Relaxed structures from a DFT study of an O vacancy near the interface of amorphous Al2O3 on amorphous InGaZnO4

They can include metastable forms and reference structures, such as a clean host or a free molecule. Learned potentials proposed many of the starting structures, and made any amorphous part.

A periodic cell (Al52Ga20In20O157Zn20, charge +2), relaxed in r2SCAN:
269
Lattice="11 0 0 0 11 0 0 0 25.6374" pbc="T T T"
Ga 8.294 3.732 0.33
O 7.593 9.486 0.256
O 0.28 9.928 0.266
In 2.583 3.952 0.509
Zn 6.921 0.251 0.646
Zn 3.557 0.541 0.668
O 5.738 7.179 0.672
Ga 5.711 5.297 1.1
O 9.006 5.291 1.112
In 10.972 6.143 1.145
In 3.602 7.514 1.051
O 1.409 7.72 1.126
In 9.424 9.084 1.1
O 5.891 3.22 1.204
O 3.857 5.389 1.336
O 3.107 2.199 1.639
O 9.058 2.633 1.643
Zn 10.961 2.892 1.645
O 3.374 9.805 1.577
O 0.422 0.979 1.777
Zn 1.502 9.64 1.834
O 0.941 4.455 2.17
O 5.845 0.268 2.332
Ga 5.838 2.083 2.587
O 9.672 7.503 2.568
O 8.856 10.543 2.581
O 6.45 5.522 2.901
Zn 8.524 5.739 2.973
Ga 10.428 0.293 3.147
O 4.381 7.703 3.052
Ga 2.87 1.995 3.426
In 4.373 9.88 3.436
Zn 8.847 2.806 3.542
O 0.453 9.701 3.503
O 1.123 6.701 3.681
O 7.161 2.021 3.899
O 4.624 2.657 3.9
Ga 1.402 4.859 3.932
Zn 5.057 4.653 4.016
Ga 10.801 7.949 3.97
O 2.977 0.333 4.155
Zn 2.949 7.103 4.175
In 6.139 7.303 4.236
In 7.48 10.874 4.237
O 9.379 4.466 4.315
O 1.678 2.991 4.371
O 6.114 9.348 4.436
O 10.132 1.421 4.576
O 3.259 5.167 4.551
Zn 1.674 10.137 4.991
O 7.985 6.859 5.094
O 3.032 8.802 5.098
Ga 5.713 2.312 5.499
Zn 0.036 3.005 5.572
O 6.192 4.121 5.615
O 8.828 10.088 5.688
O 10.764 8.103 5.78
O 0.88 4.903 5.853
O 6.506 0.761 5.983
In 8.316 4.943 6.024
O 5.106 6.73 6.035
In 2.786 3.988 6.307
O 4.064 2.219 6.552
In 9.88 0.543 6.705
Zn 0.366 6.509 6.714
In 8.78 8.205 6.671
O 0.986 10.693 6.742
In 3.911 8.136 6.843
O 9.654 2.683 7.031
Zn 2.565 0.94 7.06
O 1.425 2.56 7.13
Zn 5.665 5.309 7.287
O 9.515 6.221 7.405
O 4.375 9.975 7.585
O 1.924 7.627 7.666
In 6.464 10.751 7.762
O 7.425 4.488 7.905
O 7.128 8.755 7.907
Ga 0.908 9.226 7.905
O 3.981 4.412 8.051
O 8.454 0.42 8.313
Ga 4.352 2.587 8.465
In 8.051 2.572 8.532
O 10.193 8.881 8.486
O 6.042 1.854 8.572
In 0.215 3.067 8.734
O 3.3 1.036 8.989
Zn 8.674 5.496 9.038
O 5.574 6.302 9.036
O 10.931 1.013 9.175
O 1.953 9.702 9.431
Ga 3.912 10.169 9.372
O 9.502 3.816 9.694
Zn 2.172 7.525 9.678
In 6.358 8.119 9.714
Zn 1.577 0.557 9.963
O 1.657 3.783 10.033
Ga 4.504 5.175 10.009
O 5.752 10.459 9.998
Ga 9.94 7.891 10.057
O 4.105 8.418 10.117
O 8.262 7.011 10.215
In 9.38 0.148 10.272
O 4.51 3.29 10.349
O 0.402 6.859 10.386
Zn 5.984 1.542 10.54
O 7.934 1.714 10.598
O 3.045 6.135 10.732
Ga 2.865 2.951 11.225
O 9.614 9.309 11.225
O 2.204 1.289 11.612
In 1.139 5.217 11.583
In 9.189 2.916 11.726
Ga 4.313 7.363 11.703
O 5.438 5.84 11.798
Zn 7.549 6.285 11.988
O 5.948 8.445 12.076
O 10.137 0.878 12.193
Zn 5.679 10.347 12.168
O 5.273 1.181 12.285
O 0.078 3.416 12.344
O 8.238 4.6 12.464
O 2.792 4.113 12.633
Ga 0.836 1.267 12.847
Ga 9.727 8.965 13.038
O 3.35 7.779 13.178
Zn 4.457 4.762 13.26
O 8.319 7.726 13.257
O 0.451 8.246 13.389
O 0.267 5.584 13.491
Ga 2.113 9.091 13.476
Ga 6.057 1.964 13.717
O 7.933 2.142 13.738
O 1.552 10.781 13.829
O 5.963 3.78 13.939
Ga 6.728 8.411 13.871
Al 0.005 3.93 14.117
Al 7.783 4.085 14.083
O 6.449 10.212 14.104
O 0.502 2.147 14.427
O 9.532 10.011 14.53
Al 0.5 6.892 14.568
In 9.419 1.109 14.895
O 9.383 3.804 14.953
O 7.437 5.631 15.011
O 4.151 5.73 15.13
O 3.022 9.219 15.148
O 5.687 7.641 15.243
Al 3.666 7.544 15.269
O 5.421 1.454 15.407
O 1.999 6.739 15.415
O 3.097 3.371 15.722
O 10.187 7.258 15.659
Al 1.931 10.492 15.675
Al 6.277 10.931 15.718
O 0.781 4.269 15.785
Al 5.803 5.737 15.796
Al 2.494 5.041 15.919
Al 9.805 9.026 16.027
Al 1.363 2.533 16.081
Al 8.604 6.519 16.069
O 7.914 0.314 16.295
O 2.239 1.049 16.296
O 8.14 8.299 16.289
Al 4.599 2.755 16.39
O 0.42 9.759 16.358
O 10.482 1.928 16.651
O 5.692 4.159 16.734
Al 9.628 3.54 16.775
O 5.514 9.761 16.783
Al 6.5 8.245 16.964
O 8.866 5.167 17.209
O 3.907 7.671 17.233
O 7.966 2.839 17.315
O 6.637 6.417 17.358
Al 7.189 4.391 17.664
O 2.453 5.266 17.706
O 2.705 10.204 17.661
Al 4.153 9.325 17.828
Al 7.878 1.169 17.851
O 4.282 1.976 17.923
O 1.532 2.66 18.025
Al 0.954 9.637 18.079
Al 2.616 1.104 18.153
Al 2.703 6.888 18.312
O 10.295 3.579 18.514
O 1.355 7.985 18.498
O 6.442 0.535 18.641
Al 10.863 1.839 18.65
Al 1.166 4.359 18.649
O 10.175 9.149 18.569
O 6.735 8.52 18.722
O 0.869 0.267 18.817
O 9.296 0.874 18.838
O 0.119 5.794 18.881
Al 9.451 5.099 19.237
Al 7.194 6.816 19.188
O 8.937 6.879 19.319
Al 10.692 7.486 19.27
O 7.438 4.803 19.359
Al 5.096 1.545 19.479
O 4.522 9.363 19.611
Al 9.458 10.336 19.686
Al 6.352 9.988 19.81
O 3.318 0.927 19.882
O 3.435 6.747 19.912
O 1.897 4.277 20.328
O 0.455 1.967 20.438
O 5.921 6.422 20.366
O 5.983 2.829 20.451
O 7.968 10.191 20.52
Al 0.963 0.243 20.724
Al 4.815 7.794 20.733
Al 6.132 4.654 20.821
O 2.052 9.79 20.839
O 5.54 0.379 20.878
Al 3.74 10.508 20.945
O 9.763 4.755 20.955
O 0.108 7.513 20.994
Al 2.947 5.511 21.072
O 10.438 10.408 21.097
Al 1.309 3.037 21.479
O 6.169 8.813 21.451
O 4.37 4.604 21.649
Al 6.592 1.682 21.827
Al 0.049 5.822 21.831
Al 1.651 8.21 21.782
O 3.597 8.251 22.002
Al 7.573 9.629 22.149
O 1.816 6.311 22.16
O 8.264 2.362 22.253
O 7.184 4.882 22.316
Al 8.869 4.219 22.404
O 0.995 0.511 22.533
O 2.696 2.488 22.508
O 0.438 4.006 22.637
O 3.853 10.946 22.762
Al 4.143 3.401 22.937
Al 10.601 10.274 22.885
O 6.969 0.121 23.003
O 9.049 9.099 22.997
O 5.613 2.433 23.131
O 9.787 5.97 23.107
Al 2.463 0.883 23.316
O 0.759 8.889 23.284
O 5.023 6.449 23.622
Al 4.151 7.924 23.63
Al 6.579 5.774 23.735
Al 5.338 10.839 23.74
Al 9.277 7.49 23.781
Al 8.717 1.745 23.871
O 10.001 0.545 24.2
O 9.318 3.557 24.211
O 7.583 7.18 24.208
Al 0.107 3.943 24.335
O 5.372 9.133 24.259
O 4.069 3.492 24.706
O 2.833 8.072 24.758
O 2.142 0.549 24.974
Al 5.723 2.664 25.029
Al 1.05 8.418 25.018
O 6.698 4.61 25.115
O 5.199 0.828 25.222
O 7.511 1.962 25.18
O 1.019 5.154 25.209
O 10.269 7.682 25.249
Al 6.572 8.236 25.221
O 0.57 2.586 25.364
Al 0.442 0.755 25.526

A periodic cell (Al52Ga20In20O157Zn20, charge +2), relaxed in r2SCAN:
269
Lattice="11 0 0 0 11 0 0 0 25.6374" pbc="T T T"
O 7.568 9.488 0.225
O 0.274 9.922 0.241
Ga 8.303 3.739 0.296
In 2.579 3.945 0.509
O 5.695 7.197 0.643
Zn 6.945 0.256 0.694
Zn 3.553 0.537 0.676
In 9.405 9.092 1.034
Ga 5.696 5.31 1.053
O 8.989 5.315 1.056
In 10.961 6.143 1.145
In 3.583 7.522 1.073
O 1.401 7.725 1.135
O 5.857 3.235 1.175
O 3.845 5.385 1.35
O 9.077 2.655 1.616
Zn 10.977 2.903 1.633
O 0.409 0.976 1.745
O 3.103 2.186 1.672
O 3.314 9.855 1.658
Zn 1.44 9.641 1.843
O 0.938 4.473 2.171
O 5.811 0.282 2.381
O 9.622 7.539 2.51
O 8.762 10.601 2.467
Ga 5.748 2.118 2.558
O 6.397 5.586 2.843
Zn 8.438 5.807 2.882
Ga 10.339 0.315 3.063
O 4.299 7.729 3.087
Ga 2.824 2.012 3.462
Zn 8.824 2.882 3.502
O 0.358 9.73 3.496
In 4.222 9.908 3.546
O 1.015 6.708 3.704
O 7.116 2.11 3.829
O 4.574 2.7 3.895
Zn 4.948 4.726 3.906
Ga 1.314 4.872 3.969
Ga 10.693 7.971 3.954
In 7.348 10.939 4.127
O 9.354 4.567 4.216
Zn 2.846 7.114 4.207
O 2.887 0.41 4.348
In 6.037 7.363 4.253
O 1.606 3.014 4.35
O 10.075 1.454 4.488
O 3.184 5.197 4.577
O 5.971 9.439 4.552
O 7.926 6.949 4.973
O 2.887 8.814 5.098
Zn 1.511 10.144 5.055
Ga 5.76 2.482 5.454
O 6.159 4.302 5.471
O 8.691 10.058 5.51
Zn 0.136 2.932 5.636
O 10.628 8.128 5.759
O 0.84 4.907 5.918
In 8.269 5.05 5.889
O 6.71 1.027 6.033
O 5.064 6.843 6.086
In 2.786 4.084 6.405
In 9.758 0.514 6.459
O 4.191 2.399 6.58
In 8.653 8.219 6.584
Zn 0.257 6.539 6.719
O 0.786 10.72 6.779
Zn 2.798 0.939 6.88
In 3.85 8.279 6.869
O 9.767 2.602 7.015
O 1.524 2.507 7.159
O 4.149 10.39 7.185
Zn 5.647 5.402 7.281
O 9.377 6.286 7.391
O 1.716 7.681 7.612
In 6.38 10.784 7.623
O 7.412 4.427 7.696
O 7.084 8.799 7.838
Ga 0.826 9.293 7.971
O 4.023 4.533 8.099
O 8.446 0.439 8.181
In 8.017 2.541 8.296
Ga 4.381 2.668 8.527
O 6.076 1.896 8.714
In 0.184 2.992 8.746
O 10.133 9.029 8.702
O 3.299 1.134 9.014
Zn 8.418 5.488 9.004
O 4.156 8.307 8.982
Ga 3.86 10.23 9.067
O 5.988 6.09 9.216
O 1.984 9.756 9.43
Zn 2.281 7.475 9.515
O 9.278 3.625 9.639
O 10.877 1.156 9.707
In 6.261 8.145 9.652
O 5.65 10.376 9.676
Zn 1.645 0.577 10.037
O 1.589 3.899 9.978
In 9.369 10.794 9.956
Ga 4.677 5.17 10.114
Ga 9.993 7.835 10.194
O 8.357 6.965 10.271
O 4.439 3.33 10.377
O 0.524 6.885 10.384
Zn 5.9 1.194 10.525
O 3.279 6.331 10.685
O 7.974 1.014 10.995
Ga 2.771 3.027 11.18
O 9.774 9.297 11.361
In 9.227 2.697 11.64
In 1.048 5.261 11.604
O 2.187 1.371 11.685
O 5.816 8.371 11.845
Ga 4.396 7.188 11.923
O 5.485 5.674 11.959
Zn 7.615 6.144 11.995
O 5.392 1.176 12.328
O 10.988 3.509 12.269
O 8.148 4.354 12.392
O 2.731 4.252 12.547
Zn 7.274 0.337 12.661
O 10.091 1.004 12.857
Ga 0.931 1.233 13.018
O 8.24 7.715 13.178
Ga 9.733 8.892 13.167
O 3.329 7.659 13.286
Zn 4.331 4.751 13.373
O 0.482 8.196 13.475
O 0.317 5.57 13.592
Ga 6.596 8.431 13.634
Ga 2.14 9.036 13.561
O 7.674 2.016 13.849
Ga 5.745 2.104 13.804
O 1.623 10.741 13.913
Al 0.054 3.896 14.08
O 5.889 3.887 14.132
Al 7.8 3.951 14.068
O 6.635 10.212 14.075
O 1.004 2.422 14.37
Al 0.527 6.869 14.684
O 9.55 9.915 14.653
In 9.406 1.065 14.914
O 9.432 3.588 14.862
O 7.552 5.532 14.985
O 5.718 7.619 15.119
O 4.159 5.704 15.215
O 3.095 9.185 15.194
Al 3.722 7.506 15.319
O 5.32 1.409 15.47
O 2.022 6.731 15.537
Al 5.875 5.564 15.695
O 10.201 7.216 15.745
Al 2.02 10.462 15.749
Al 6.307 10.928 15.691
O 3.119 3.407 15.816
O 0.688 4.269 15.99
Al 2.477 5.047 16.035
Al 1.447 2.525 16.111
Al 8.587 6.5 16.124
Al 9.848 8.982 16.166
O 7.916 0.295 16.307
O 2.326 1.032 16.347
O 8.176 8.274 16.354
O 0.508 9.703 16.39
Al 4.59 2.734 16.496
O 10.6 1.863 16.564
Al 9.812 3.538 16.711
O 5.54 9.733 16.72
O 5.745 4.084 16.788
Al 6.505 8.199 16.882
O 8.935 5.1 17.185
O 8.078 2.782 17.275
O 6.711 6.37 17.257
O 3.983 7.644 17.27
Al 7.283 4.301 17.634
O 2.766 10.165 17.698
O 2.51 5.242 17.801
Al 4.233 9.304 17.839
Al 7.904 1.141 17.854
O 4.291 1.962 18.015
O 1.573 2.616 18.072
Al 1.02 9.593 18.102
Al 2.647 1.068 18.207
Al 2.764 6.878 18.35
O 10.338 3.52 18.512
O 1.39 7.942 18.535
O 10.193 9.105 18.512
O 6.463 0.504 18.652
Al 10.904 1.797 18.654
Al 1.18 4.322 18.662
O 6.693 8.469 18.675
O 0.905 0.223 18.831
O 9.34 0.825 18.81
O 0.13 5.75 18.882
Al 7.201 6.775 19.123
Al 9.468 5.05 19.21
O 7.467 4.753 19.325
O 8.945 6.842 19.271
Al 10.704 7.436 19.252
Al 5.119 1.496 19.53
O 4.552 9.338 19.63
Al 9.492 10.29 19.662
Al 6.379 9.941 19.799
O 3.334 0.87 19.943
O 3.47 6.734 19.956
O 5.951 6.38 20.331
O 1.899 4.258 20.351
O 0.469 1.928 20.452
O 6.008 2.796 20.471
O 8.001 10.129 20.493
Al 0.99 0.211 20.73
Al 4.858 7.756 20.746
Al 6.159 4.622 20.796
O 2.05 9.744 20.834
O 5.587 0.335 20.904
O 9.769 4.727 20.94
O 0.102 7.482 20.983
Al 3.751 10.428 20.981
Al 2.963 5.483 21.086
O 10.458 10.372 21.083
Al 1.313 3.011 21.485
O 6.213 8.765 21.454
O 4.39 4.573 21.649
Al 6.615 1.656 21.836
Al 0.058 5.794 21.814
Al 1.652 8.18 21.769
O 3.625 8.284 21.997
Al 7.599 9.61 22.139
O 1.83 6.304 22.161
O 8.276 2.346 22.253
O 7.194 4.861 22.302
Al 8.88 4.2 22.393
O 1.011 0.47 22.54
O 2.696 2.467 22.516
O 0.445 3.995 22.633
O 3.87 10.935 22.778
Al 4.151 3.37 22.931
Al 10.613 10.246 22.875
O 7.01 0.105 23.016
O 9.069 9.081 22.995
O 5.612 2.385 23.141
O 9.793 5.944 23.095
Al 2.476 0.863 23.318
O 0.769 8.861 23.274
O 5.029 6.462 23.584
Al 4.152 7.936 23.629
Al 6.581 5.771 23.703
Al 5.363 10.85 23.748
Al 9.285 7.465 23.766
Al 8.714 1.723 23.87
O 10.01 0.537 24.192
O 9.327 3.542 24.204
O 7.585 7.171 24.197
O 5.372 9.141 24.245
Al 0.112 3.949 24.33
O 4.067 3.483 24.701
O 2.843 8.078 24.773
O 2.151 0.54 24.978
Al 5.722 2.652 25.027
Al 1.052 8.406 25.01
O 6.69 4.614 25.09
O 7.512 1.962 25.183
O 1.02 5.16 25.208
O 10.278 7.669 25.23
Al 6.56 8.232 25.194
O 5.21 0.815 25.252
O 0.596 2.591 25.352
Al 0.445 0.756 25.503

A periodic cell (Al52Ga20In20O157Zn20), relaxed in r2SCAN:
269
Lattice="11 0 0 0 11 0 0 0 25.6374" pbc="T T T"
O 7.582 9.484 0.224
O 0.289 9.92 0.245
Ga 8.305 3.752 0.32
In 2.578 3.948 0.501
Zn 6.946 0.253 0.675
Zn 3.562 0.54 0.686
O 5.72 7.188 0.665
Ga 5.701 5.301 1.081
O 8.979 5.323 1.107
In 3.59 7.514 1.074
O 1.401 7.721 1.134
In 9.42 9.088 1.054
O 5.856 3.226 1.177
In 10.96 6.143 1.177
O 3.846 5.388 1.316
O 3.094 2.2 1.649
O 9.09 2.656 1.612
Zn 10.992 2.892 1.647
O 3.355 9.81 1.598
O 0.419 0.97 1.749
Zn 1.478 9.641 1.845
O 0.943 4.465 2.181
O 5.831 0.28 2.348
O 9.65 7.539 2.534
O 8.81 10.591 2.472
Ga 5.806 2.111 2.574
O 6.403 5.544 2.869
Zn 8.459 5.803 2.969
Ga 10.383 0.296 3.096
O 4.314 7.691 3.083
Ga 2.847 2.016 3.444
Zn 8.864 2.865 3.515
O 0.411 9.719 3.499
In 4.285 9.872 3.492
O 1.057 6.701 3.695
O 7.17 2.08 3.822
O 4.602 2.674 3.893
Zn 4.997 4.685 3.98
Ga 1.344 4.86 3.977
Ga 10.743 7.969 3.969
In 7.395 10.911 4.133
O 2.913 0.352 4.17
Zn 2.883 7.101 4.246
O 9.373 4.535 4.268
In 6.051 7.312 4.287
O 1.628 2.995 4.362
O 10.112 1.453 4.499
O 6.042 9.377 4.459
O 3.212 5.174 4.57
O 7.944 6.876 5.001
Zn 1.607 10.166 5.04
O 2.96 8.812 5.108
Ga 5.72 2.413 5.502
O 6.184 4.219 5.533
O 8.77 10.059 5.502
Zn 0.119 2.956 5.663
O 10.659 8.11 5.765
O 6.586 0.88 5.933
O 0.861 4.909 5.904
In 8.293 4.97 5.974
O 5.063 6.804 6.111
In 2.797 4.056 6.404
In 9.789 0.536 6.507
O 4.143 2.334 6.586
In 8.681 8.223 6.602
Zn 0.291 6.533 6.745
O 0.854 10.735 6.743
In 3.877 8.271 6.912
O 9.714 2.628 7.03
Zn 2.725 0.932 7.054
O 1.492 2.53 7.171
O 4.138 10.384 7.25
Zn 5.662 5.38 7.357
O 9.411 6.279 7.395
O 1.753 7.676 7.608
In 6.38 10.789 7.644
O 7.425 4.414 7.801
O 7.034 8.772 7.791
Ga 0.835 9.29 7.927
O 8.44 0.398 8.149
O 4.018 4.498 8.06
In 8.067 2.535 8.528
Ga 4.415 2.674 8.548
O 10.124 9.022 8.594
O 6.07 1.836 8.653
In 0.228 3.037 8.791
Zn 8.526 5.5 9.035
O 4.168 8.317 9.025
O 3.307 1.144 9.081
Ga 3.878 10.232 9.135
O 5.938 6.105 9.257
O 1.974 9.741 9.402
O 10.95 1.082 9.481
Zn 2.279 7.553 9.568
O 9.428 3.788 9.655
In 6.267 8.143 9.663
O 5.694 10.351 9.746
O 1.685 3.881 9.996
In 9.352 10.929 10.009
Zn 1.639 0.518 10.111
Ga 9.995 7.882 10.107
O 8.325 7.051 10.227
Ga 4.708 5.213 10.268
O 0.5 6.894 10.333
O 4.529 3.361 10.374
Zn 6.102 1.159 10.577
O 8.044 1.491 10.589
O 3.246 6.368 10.753
Ga 2.87 2.992 11.184
O 9.765 9.351 11.264
In 1.176 5.301 11.577
O 2.166 1.39 11.7
In 9.177 2.828 11.737
O 5.692 8.478 11.944
O 5.492 5.761 12.011
Zn 7.591 6.266 11.984
Ga 4.315 7.214 12.068
O 5.185 1.162 12.238
O 10.947 3.67 12.258
O 8.122 4.513 12.404
O 2.829 4.229 12.517
Zn 4.569 10.348 12.553
O 10.113 1.052 12.724
Ga 0.922 1.286 13.045
O 8.238 7.815 13.148
Ga 9.823 8.947 13.068
O 0.595 8.348 13.347
Ga 2.429 9.305 13.255
Zn 4.346 4.715 13.486
O 3.244 7.426 13.474
O 0.592 5.635 13.602
Ga 5.956 1.938 13.681
Ga 6.623 8.502 13.711
O 7.805 2.151 13.751
O 5.883 3.747 14.028
O 1.443 10.796 13.979
Al 0.056 4.023 14.051
Al 7.734 4.036 14.058
O 6.19 10.234 14.062
O 0.994 2.547 14.329
Al 0.698 7.046 14.554
O 9.462 9.933 14.556
In 9.325 1.053 14.776
O 9.429 3.83 14.832
O 7.445 5.585 15.012
O 3.086 9.255 15.142
O 5.736 7.64 15.209
O 4.129 5.717 15.298
Al 3.633 7.539 15.314
O 5.319 1.445 15.397
O 10.215 7.253 15.491
O 1.973 6.79 15.706
Al 1.909 10.448 15.68
Al 6.182 10.928 15.687
O 3.078 3.423 15.82
Al 5.82 5.737 15.83
Al 8.676 6.482 15.979
Al 9.829 8.97 15.999
Al 1.406 2.535 16.077
O 0.663 4.284 16.076
Al 2.438 5.071 16.071
O 7.834 0.301 16.224
O 2.241 1.013 16.329
Al 4.603 2.776 16.41
O 8.218 8.223 16.366
O 0.426 9.676 16.407
O 10.527 1.886 16.451
Al 9.816 3.588 16.654
O 5.739 4.131 16.765
O 5.535 9.751 16.812
Al 6.539 8.233 16.934
O 8.067 2.822 17.219
O 8.926 5.169 17.168
O 3.946 7.668 17.285
O 6.625 6.412 17.374
Al 7.28 4.344 17.606
O 2.711 10.172 17.722
Al 7.901 1.166 17.767
O 2.514 5.23 17.844
Al 4.175 9.315 17.841
O 4.29 1.963 17.936
O 1.53 2.602 18.066
Al 0.963 9.593 18.118
Al 2.628 1.071 18.155
Al 2.731 6.887 18.34
O 10.304 3.528 18.491
O 6.484 0.553 18.642
Al 1.154 4.325 18.64
O 1.369 7.952 18.574
O 10.198 9.109 18.641
Al 10.882 1.812 18.66
O 6.77 8.521 18.717
O 0.862 0.23 18.849
O 9.318 0.838 18.766
O 0.114 5.759 18.906
Al 7.208 6.802 19.144
Al 9.454 5.054 19.226
O 7.473 4.746 19.322
Al 10.689 7.45 19.303
O 8.941 6.836 19.354
Al 5.118 1.531 19.472
O 4.555 9.353 19.629
Al 9.474 10.333 19.684
Al 6.383 9.986 19.787
O 3.334 0.906 19.896
O 3.465 6.75 19.948
O 1.885 4.261 20.346
O 5.956 6.4 20.348
O 0.444 1.943 20.464
O 5.995 2.813 20.46
O 7.983 10.208 20.528
Al 0.97 0.223 20.736
Al 4.85 7.776 20.74
Al 6.162 4.635 20.783
O 5.564 0.364 20.878
O 2.06 9.773 20.858
Al 3.756 10.484 20.947
O 9.779 4.707 20.954
O 0.108 7.483 21.029
Al 2.958 5.489 21.064
O 10.433 10.412 21.116
Al 1.311 3.019 21.484
O 6.203 8.785 21.466
O 4.387 4.586 21.639
Al 6.6 1.664 21.821
Al 0.067 5.786 21.827
Al 1.666 8.185 21.784
O 3.619 8.255 22.01
Al 7.59 9.623 22.146
O 1.839 6.292 22.168
O 8.268 2.346 22.258
O 7.193 4.864 22.303
Al 8.874 4.198 22.397
O 2.705 2.469 22.504
O 1.008 0.489 22.552
O 0.458 3.994 22.651
O 3.872 10.94 22.765
Al 4.154 3.385 22.921
Al 10.612 10.258 22.892
O 6.985 0.109 23.016
O 9.061 9.086 23.003
O 5.618 2.409 23.132
O 9.792 5.942 23.103
Al 2.481 0.87 23.318
O 0.772 8.873 23.287
O 5.032 6.442 23.616
Al 4.153 7.913 23.635
Al 6.587 5.763 23.714
Al 5.351 10.832 23.748
Al 9.286 7.469 23.768
Al 8.711 1.73 23.878
O 10.004 0.539 24.205
O 9.322 3.545 24.211
O 7.588 7.168 24.2
Al 0.107 3.947 24.341
O 5.366 9.126 24.259
O 4.066 3.484 24.691
O 2.837 8.053 24.768
O 2.16 0.545 24.978
Al 5.72 2.651 25.024
Al 1.053 8.4 25.019
O 6.703 4.609 25.101
O 5.202 0.817 25.234
O 7.509 1.957 25.186
O 1.003 5.161 25.223
O 10.275 7.669 25.236
Al 6.567 8.224 25.206
O 0.595 2.587 25.353
Al 0.453 0.753 25.513
